Relaxed point defects in SrEr2Se4 (P2/m)

Each is one defect in a periodic cell, named by the atoms that it adds and removes. Nearby atoms may have rearranged, and its site needn't be the most stable one. Unless it was free, the lattice is the bulk crystal's, which may come from another functional.

Sr in place of one Se atom (Er16Se31Sr9, charge +2), loosely relaxed in r2SCAN+rVV10:
56
Lattice="-4.6875 8.2355 -7.1364 -4.6875 -8.2355 -7.1364 -13.903 0 -0.0102" pbc="T T T"
Sr -23.191 0.007 -14.256
Se -15.127 -2.04 -12.436
Se -15.175 2.114 -12.409
Se -18.67 -0.003 -12.26
Se -11.616 0.032 -12.294
Se -8.121 -2.042 -12.247
Se -8.141 2.058 -12.235
Er -13.985 0.024 -10.859
Er -17.406 -2.033 -10.761
Er -10.532 2.111 -10.759
Er -20.898 -4.115 -10.679
Er -10.52 -2.024 -10.746
Er -20.908 0.033 -10.697
Er -17.481 2.066 -10.717
Er -7.047 4.119 -10.583
Se -16.222 -4.101 -9.24
Se -12.89 -2.021 -9.204
Se -16.219 0.017 -9.221
Se -12.887 2.092 -9.213
Se -16.282 4.136 -9.19
Se -9.37 -4.084 -9.074
Se -9.409 4.097 -9.133
Se -19.717 -2.038 -9.036
Se -19.808 2.038 -9.017
Sr -11.901 -4.115 -7.192
Sr -8.209 -1.938 -7.214
Sr -11.901 0.065 -7.2
Sr -11.752 4.135 -7.193
Sr -18.331 -4.123 -7.132
Sr -18.336 0.046 -7.121
Sr -18.504 4.136 -7.118
Se -10.53 -2.032 -5.27
Se -10.457 2.053 -5.285
Se -6.973 -4.076 -5.239
Se -6.949 0.021 -5.206
Se -6.92 4.137 -5.157
Se -14.019 -4.101 -5.081
Se -3.435 -2.042 -5.091
Se -14.022 0.008 -5.094
Se -3.44 2.093 -5.099
Se -13.962 4.144 -5.12
Er -9.281 4.137 -3.723
Er -9.349 -4.104 -3.633
Er -12.845 -2.035 -3.55
Er -9.347 0.041 -3.619
Er -12.776 2.071 -3.598
Er -5.815 2.099 -3.567
Er -5.797 -2.032 -3.539
Er -2.355 0.031 -3.448
Se -8.215 -2.033 -2.051
Se -8.209 2.069 -2.063
Se -11.589 0.01 -2.047
Se -4.714 0.027 -1.989
Se -15.125 -2.045 -1.881
Se -15.076 2.104 -1.9
Sr -7.058 0.028 -0.049

Sr in place of one Se atom (Er16Se31Sr9, charge +4), relaxed in r2SCAN+rVV10:
56
Lattice="-4.6875 8.2355 -7.1364 -4.6875 -8.2355 -7.1364 -13.903 0 -0.0102" pbc="T T T"
Se -15.124 2.03 -12.502
Se -18.573 -0.034 -12.329
Se -8.155 -2.062 -12.157
Se -11.518 -0.057 -12.226
Se -8.168 1.981 -12.145
Er -10.696 2.272 -10.997
Er -10.628 -2.321 -10.904
Er -13.987 -0.046 -10.946
Er -20.678 -0.062 -10.834
Er -17.346 2.043 -10.778
Er -17.418 -2.126 -10.735
Er -6.997 4.101 -10.627
Er -7.049 -4.149 -10.521
Se -12.881 -2.125 -9.3
Se -16.175 -0.036 -9.257
Se -12.87 2.037 -9.313
Se -16.18 4.08 -9.258
Se -16.248 -4.171 -9.206
Se -9.463 -4.095 -9.14
Se -9.464 3.985 -9.138
Se -19.771 -2.011 -9.038
Se -19.716 1.971 -9.049
Se -19.77 6.077 -8.962
Sr -11.848 -4.172 -7.233
Sr -12.269 -0.061 -7.183
Sr -8.184 2.027 -7.162
Sr -12.005 4.126 -7.236
Sr -18.402 -4.122 -7.136
Sr -18.255 -0.061 -7.111
Sr -18.224 4.078 -7.124
Sr -18.448 8.194 -7.121
Se -7.005 -4.002 -5.361
Se -10.567 -2.018 -5.383
Se -10.611 1.986 -5.367
Se -6.957 -0.017 -5.262
Se -6.98 4 -5.315
Se -10.474 6.094 -5.338
Se -13.998 -4.18 -5.101
Se -14.051 4.082 -5.064
Se -3.44 -2.108 -5.05
Se -14.11 -0.037 -5.005
Se -3.431 2.015 -5.035
Er -9.353 -4.074 -3.838
Er -9.39 -0.052 -3.7
Er -9.403 4.051 -3.696
Er -12.812 -2.1 -3.573
Er -5.852 -2.058 -3.619
Er -12.885 2.024 -3.527
Er -5.803 1.986 -3.541
Er -2.377 -0.053 -3.34
Se -8.243 -2.075 -2.148
Se -11.593 -0.028 -2.08
Se -8.249 2.01 -2.127
Se -4.75 -0.072 -1.981
Se -1.22 2.04 -1.795
Sr -7.071 -0.043 -0.127

Sr in place of one Se atom (Er16Se31Sr9, charge +3, atomic moments summing to 0.4 μB), loosely relaxed in r2SCAN+rVV10:
56
Lattice="-4.6875 8.2355 -7.1364 -4.6875 -8.2355 -7.1364 -13.903 0 -0.0102" pbc="T T T"
Sr -23.181 0.015 -14.254
Se -15.101 -2.04 -12.438
Se -15.151 2.115 -12.412
Se -18.633 0.008 -12.271
Se -11.577 0.033 -12.252
Se -8.14 -2.033 -12.211
Se -8.151 2.054 -12.201
Er -13.977 0.029 -10.86
Er -10.575 -2.123 -10.816
Er -17.364 -2.047 -10.761
Er -20.815 0.03 -10.76
Er -10.581 2.203 -10.827
Er -20.891 -4.117 -10.666
Er -17.443 2.086 -10.711
Er -7.042 4.128 -10.566
Se -16.205 -4.097 -9.228
Se -12.869 -2.04 -9.221
Se -16.203 0.018 -9.222
Se -12.867 2.105 -9.226
Se -16.273 4.151 -9.18
Se -9.4 -4.058 -9.094
Se -9.425 4.086 -9.142
Se -19.711 -2.013 -9.045
Se -19.797 2.014 -9.035
Sr -11.924 -4.136 -7.189
Sr -8.196 -1.983 -7.185
Sr -12.012 0.056 -7.173
Sr -11.762 4.154 -7.191
Sr -18.295 -4.116 -7.131
Sr -18.307 0.052 -7.113
Sr -18.481 4.119 -7.124
Se -6.976 -4.043 -5.26
Se -10.555 -2.022 -5.288
Se -10.49 2.035 -5.305
Se -6.954 0.01 -5.219
Se -6.947 4.104 -5.201
Se -14.02 -4.103 -5.067
Se -3.438 -2.038 -5.075
Se -14.037 0.016 -5.068
Se -3.441 2.093 -5.076
Se -13.964 4.153 -5.105
Er -9.308 4.105 -3.734
Er -9.373 -4.087 -3.627
Er -9.359 0.043 -3.627
Er -12.785 2.077 -3.573
Er -5.825 2.072 -3.578
Er -12.866 -2.036 -3.528
Er -5.791 -2.013 -3.528
Er -2.352 0.03 -3.417
Se -8.217 -2.028 -2.068
Se -8.209 2.062 -2.075
Se -11.592 0.008 -2.049
Se -4.713 0.046 -1.983
Se -15.082 2.118 -1.872
Se -1.228 -2.05 -1.838
Sr -7.04 0.023 -0.059

Er in place of one Se atom (Er17Se31Sr8, charge +1), loosely relaxed in r2SCAN+rVV10:
56
Lattice="-4.6875 8.2355 -7.1364 -4.6875 -8.2355 -7.1364 -13.903 0 -0.0102" pbc="T T T"
Sr -23.206 -0.002 -14.258
Se -15.143 -2.033 -12.408
Se -15.161 2.092 -12.391
Se -8.155 2.049 -12.259
Se -8.155 -2.046 -12.195
Se -18.712 -0.002 -12.199
Se -11.608 -0.002 -12.246
Er -13.987 0.027 -10.811
Er -10.582 2.154 -10.821
Er -20.898 -4.119 -10.671
Er -17.419 -2.04 -10.728
Er -17.479 2.074 -10.719
Er -10.488 -1.998 -10.608
Er -7.071 0.035 -10.636
Er -7.05 4.134 -10.619
Se -16.233 -4.1 -9.215
Se -12.907 -2.019 -9.16
Se -16.249 0.017 -9.197
Se -12.861 2.111 -9.188
Se -16.294 4.149 -9.193
Se -9.434 4.109 -9.192
Se -9.303 -4.083 -8.967
Se -19.814 2.066 -9.036
Se -5.931 -2.04 -8.939
Sr -11.865 -4.114 -7.188
Sr -11.729 0.064 -7.235
Sr -11.736 4.16 -7.185
Sr -18.35 -4.133 -7.142
Er -8.167 -2.097 -7.134
Sr -18.397 0.057 -7.128
Sr -18.521 4.162 -7.119
Se -7.038 -4.043 -5.349
Se -10.418 -2.039 -5.349
Se -7.046 -0.054 -5.347
Se -10.44 2.083 -5.269
Se -13.96 0.015 -5.15
Se -14.006 -4.101 -5.105
Se -3.432 -2.035 -5.138
Se -3.471 2.107 -5.134
Se -13.965 4.16 -5.102
Se -6.885 4.186 -5.069
Er -9.286 4.141 -3.683
Er -9.37 -4.096 -3.624
Er -12.819 -2.03 -3.586
Er -5.799 -2.024 -3.614
Er -9.341 0.043 -3.629
Er -12.768 2.072 -3.601
Er -5.814 2.089 -3.566
Er -2.328 0.037 -3.511
Se -8.183 -2.037 -2.088
Se -11.59 -0.002 -2.066
Se -4.718 0.015 -2.044
Se -8.178 2.053 -2.036
Se -15.105 -2.036 -1.915
Se -15.082 2.08 -1.915
Sr -7.062 0.005 -0.037

Er in place of one Se atom (Er17Se31Sr8, charge +3), relaxed in r2SCAN+rVV10:
56
Lattice="-4.6875 8.2355 -7.1364 -4.6875 -8.2355 -7.1364 -13.903 0 -0.0102" pbc="T T T"
Sr -23.136 -0.006 -14.246
Se -15.16 -2.034 -12.439
Se -15.198 2.102 -12.428
Se -11.581 0.009 -12.263
Se -8.112 -2.032 -12.168
Se -18.713 -0.02 -12.2
Se -8.146 2.044 -12.187
Er -13.994 0.022 -10.874
Er -10.583 2.171 -10.831
Er -17.404 -2.031 -10.731
Er -10.502 -2.029 -10.678
Er -17.494 2.065 -10.712
Er -6.983 -4.122 -10.619
Er -7.026 0.042 -10.591
Er -7.053 4.126 -10.551
Se -16.202 -4.103 -9.246
Se -12.901 -2.013 -9.202
Se -16.221 0.021 -9.215
Se -12.887 2.099 -9.245
Se -9.464 4.106 -9.171
Se -16.277 4.16 -9.217
Se -5.896 2.062 -8.968
Se -9.326 -4.041 -8.939
Se -5.908 -2.044 -8.882
Sr -11.959 -4.122 -7.198
Sr -11.834 0.075 -7.23
Sr -11.803 4.153 -7.204
Sr -18.253 -4.14 -7.124
Er -8.144 -2.082 -7.124
Sr -18.308 0.061 -7.106
Sr -18.462 4.163 -7.099
Se -7.023 -4.03 -5.373
Se -10.432 -2.046 -5.395
Se -7.016 -0.075 -5.366
Se -10.456 2.078 -5.313
Se -14.043 -4.108 -5.081
Se -3.43 -2.039 -5.084
Se -14.006 0.013 -5.129
Se -3.442 2.107 -5.063
Se -6.873 4.145 -5.117
Se -13.986 4.17 -5.086
Er -9.381 -4.118 -3.655
Er -9.347 0.049 -3.674
Er -9.279 4.15 -3.748
Er -12.852 -2.033 -3.593
Er -5.806 -2.02 -3.575
Er -12.769 2.072 -3.613
Er -5.796 2.115 -3.541
Er -2.336 0.029 -3.446
Se -8.225 -2.033 -2.112
Se -11.569 -0.01 -2.097
Se -8.201 2.057 -2.104
Se -4.743 0.019 -2.019
Se -15.095 -2.034 -1.886
Se -15.05 2.09 -1.882
Sr -7.117 0.015 -0.055

Er in place of one Se atom (Er17Se31Sr8, charge +5), loosely relaxed in r2SCAN+rVV10:
56
Lattice="-4.6875 8.2355 -7.1364 -4.6875 -8.2355 -7.1364 -13.903 0 -0.0102" pbc="T T T"
Sr -23.082 -0.032 -14.248
Se -18.624 -0.016 -12.283
Se -11.509 -0.043 -12.24
Se -8.148 -2.059 -12.126
Se -8.149 1.976 -12.097
Er -14 -0.04 -10.98
Er -10.63 -2.295 -10.915
Er -10.673 2.237 -10.947
Er -20.711 -0.077 -10.753
Er -17.339 2.032 -10.771
Er -17.436 -2.119 -10.743
Er -6.999 4.091 -10.56
Er -7.041 -4.153 -10.494
Se -12.887 -2.12 -9.331
Se -16.172 -0.04 -9.265
Se -12.897 2.038 -9.332
Se -16.167 4.082 -9.283
Se -16.257 -4.196 -9.244
Se -9.495 -4.091 -9.158
Se -19.752 -2.037 -9.002
Se -9.387 3.81 -8.961
Se -5.921 1.962 -8.873
Se -19.75 6.081 -8.935
Sr -12.028 4.129 -7.259
Sr -11.906 -4.175 -7.24
Sr -12.254 -0.06 -7.214
Sr -18.358 -4.152 -7.116
Sr -18.194 -0.08 -7.101
Sr -18.129 4.093 -7.115
Er -8.075 2.196 -7.008
Se -10.477 2 -5.493
Se -10.47 -6.207 -5.387
Se -10.576 -2.03 -5.409
Se -7.006 0.083 -5.401
Se -6.981 4.018 -5.39
Se -10.497 6.101 -5.366
Se -6.959 -4.026 -5.333
Se -14.028 -4.211 -5.058
Se -14.059 4.076 -5.077
Se -3.452 -2.134 -4.998
Se -14.12 -0.045 -5.034
Se -3.431 2.01 -5.016
Er -9.349 -4.091 -3.875
Er -5.896 -2.007 -3.687
Er -9.409 -0.054 -3.743
Er -9.426 4.087 -3.7
Er -12.819 -2.104 -3.591
Er -12.912 2.014 -3.557
Er -5.791 1.995 -3.53
Er -2.37 -0.064 -3.319
Se -8.238 -2.069 -2.198
Se -8.259 2.017 -2.183
Se -11.58 -0.013 -2.126
Se -4.793 -0.091 -2.006
Se -1.198 2.029 -1.795
Sr -7.143 -0.035 -0.136

Er in place of one Se atom (Er17Se31Sr8, charge +2, atomic moments summing to 0.5 μB), relaxed in r2SCAN+rVV10:
56
Lattice="-4.6875 8.2355 -7.1364 -4.6875 -8.2355 -7.1364 -13.903 0 -0.0102" pbc="T T T"
Sr -23.179 -0.005 -14.257
Se -15.152 -2.036 -12.415
Se -15.179 2.1 -12.405
Se -11.598 0.002 -12.252
Se -8.134 -2.035 -12.188
Se -18.706 -0.013 -12.21
Se -8.152 2.045 -12.229
Er -13.994 0.026 -10.836
Er -10.584 2.164 -10.828
Er -20.895 -4.119 -10.659
Er -17.417 -2.032 -10.725
Er -17.49 2.065 -10.715
Er -10.498 -2.022 -10.642
Er -7.041 0.04 -10.621
Er -7.048 4.128 -10.595
Se -16.222 -4.103 -9.23
Se -12.906 -2.01 -9.174
Se -16.236 0.02 -9.2
Se -12.871 2.103 -9.209
Se -16.288 4.149 -9.204
Se -9.444 4.107 -9.185
Se -9.306 -4.067 -8.951
Se -5.91 2.067 -8.996
Se -5.926 -2.044 -8.915
Sr -11.902 -4.116 -7.194
Sr -11.77 0.07 -7.226
Sr -11.76 4.153 -7.191
Sr -18.314 -4.135 -7.136
Er -8.166 -2.082 -7.135
Sr -18.361 0.058 -7.121
Sr -18.5 4.165 -7.111
Se -7.032 -4.035 -5.362
Se -10.424 -2.045 -5.362
Se -7.031 -0.061 -5.351
Se -10.439 2.083 -5.285
Se -14.018 -4.104 -5.095
Se -3.434 -2.037 -5.115
Se -13.984 0.012 -5.142
Se -3.458 2.105 -5.106
Se -13.973 4.165 -5.094
Se -6.886 4.162 -5.1
Er -9.279 4.147 -3.705
Er -9.37 -4.106 -3.634
Er -12.828 -2.03 -3.591
Er -5.805 -2.024 -3.592
Er -9.345 0.043 -3.645
Er -12.766 2.068 -3.611
Er -5.804 2.111 -3.553
Er -2.33 0.034 -3.485
Se -8.202 -2.035 -2.091
Se -11.58 -0.004 -2.076
Se -8.188 2.052 -2.064
Se -4.731 0.017 -2.037
Se -15.102 -2.036 -1.91
Se -15.069 2.088 -1.905
Sr -7.081 0.01 -0.041

Er in place of one Se atom (Er17Se31Sr8, charge +4, atomic moments summing to 0.4 μB), loosely relaxed in r2SCAN+rVV10:
56
Lattice="-4.6875 8.2355 -7.1364 -4.6875 -8.2355 -7.1364 -13.903 0 -0.0102" pbc="T T T"
Sr -23.122 0 -14.24
Se -15.14 -2.035 -12.449
Se -15.177 2.106 -12.432
Se -11.556 0.019 -12.251
Se -18.673 -0.012 -12.215
Se -8.151 2.046 -12.163
Se -8.127 -2.025 -12.138
Er -13.984 0.024 -10.887
Er -10.608 2.22 -10.871
Er -10.564 -2.105 -10.766
Er -17.363 -2.048 -10.737
Er -20.839 0.047 -10.673
Er -17.463 2.088 -10.711
Er -6.977 -4.118 -10.598
Er -7.046 4.134 -10.533
Se -12.875 2.111 -9.265
Se -16.18 -4.101 -9.24
Se -12.888 -2.034 -9.227
Se -16.203 0.022 -9.227
Se -9.475 4.093 -9.174
Se -16.271 4.172 -9.206
Se -19.783 2.042 -8.993
Se -9.353 -3.982 -8.949
Se -5.913 -2.015 -8.879
Sr -11.98 -4.143 -7.202
Sr -11.971 0.068 -7.212
Sr -11.818 4.161 -7.201
Sr -18.206 -4.128 -7.123
Er -8.11 -2.144 -7.056
Sr -18.273 0.068 -7.098
Sr -18.437 4.148 -7.101
Se -7.008 -4.03 -5.371
Se -10.446 -2.038 -5.421
Se -7.015 -0.089 -5.37
Se -10.489 2.054 -5.334
Se -6.898 4.11 -5.167
Se -14.045 -4.104 -5.073
Se -3.428 -2.034 -5.063
Se -14.027 0.02 -5.095
Se -13.993 4.18 -5.072
Se -3.443 2.112 -5.036
Er -9.304 4.119 -3.771
Er -9.364 0.046 -3.683
Er -9.406 -4.106 -3.643
Er -12.878 -2.037 -3.565
Er -5.79 -2.005 -3.552
Er -12.78 2.084 -3.593
Er -5.811 2.088 -3.561
Er -2.34 0.034 -3.407
Se -8.224 -2.03 -2.127
Se -11.579 -0.009 -2.102
Se -8.205 2.052 -2.125
Se -4.748 0.043 -2.003
Se -15.102 -2.037 -1.85
Se -15.051 2.104 -1.848
Sr -7.107 0.017 -0.065
